Trigonal NaScPoTe from first principles

NaScPoTe was modelled from NaLuPo2 (R-3m; itself a constructed crystal) by making a 2 + 2 superlattice of Po and Te (0001) planes ({111} on the underlying cubic axes), then replacing Lu by Sc.

PBEsol: plane-wave DFT (our DFT code), gave the structure
HSE06: hybrid DFT (our DFT code), at the PBEsol geometry
r2SCAN: meta-GGA DFT (VASP), at the PBEsol geometry

Computing times, on virtual CPUs of a shared AMD EPYC server
Method | k-points | One run
PBEsol (our DFT code) | 10×10×10 | 96 s on 4 CPUs
r2SCAN (VASP) | 10×10×10 | not given
HSE06 (our DFT code) | 5×5×5 | 3 min on 8 CPUs
One run is the wall time to compute the 8-atom cell from scratch, at fixed geometry with those k-points, plus any analysis of its bands, orbitals and charges, which differs between methods.

Spin-orbit coupling is left out of the properties listed below, though the crystal holds Te. Spin-orbit coupling splits the 6p bands of Po by 2 eV or more, so the gaps, masses and densities of states of a method without it are rough.

data_NaScPoTe
_symmetry_space_group_name_H-M 'R-3m'
_symmetry_Int_Tables_number 166
_cell_length_a 4.223
_cell_length_b 4.223
_cell_length_c 45.35
_cell_angle_alpha 90
_cell_angle_beta 90
_cell_angle_gamma 120
loop_
_atom_site_label
_atom_site_fract_x
_atom_site_fract_y
_atom_site_fract_z
Na1 0 0 0
Na2 0 0 0.5
Sc1 0 0 0.2474
Te1 0 0 0.1212
Po1 0 0 0.3808

Sc has 3 Po at 3.00 and 3 Te at 2.92 Å.

Property | PBEsol | HSE06 | r2SCAN
Band gap (eV) | 0.38 | 1.13 | 0.75
Formation energy (eV/atom) | −1.049 | n/a | n/a
Volume per atom (Å³) | 29.18 | n/a | n/a
Harmonic-mean electron mass (m_e) | 0.577 | n/a | 0.601
Harmonic-mean hole mass (m_e) | 0.21 | n/a | 0.25

In PBEsol the gap is indirect; the valence edge is mainly Po p and Te p; the conduction edge is mainly Sc d.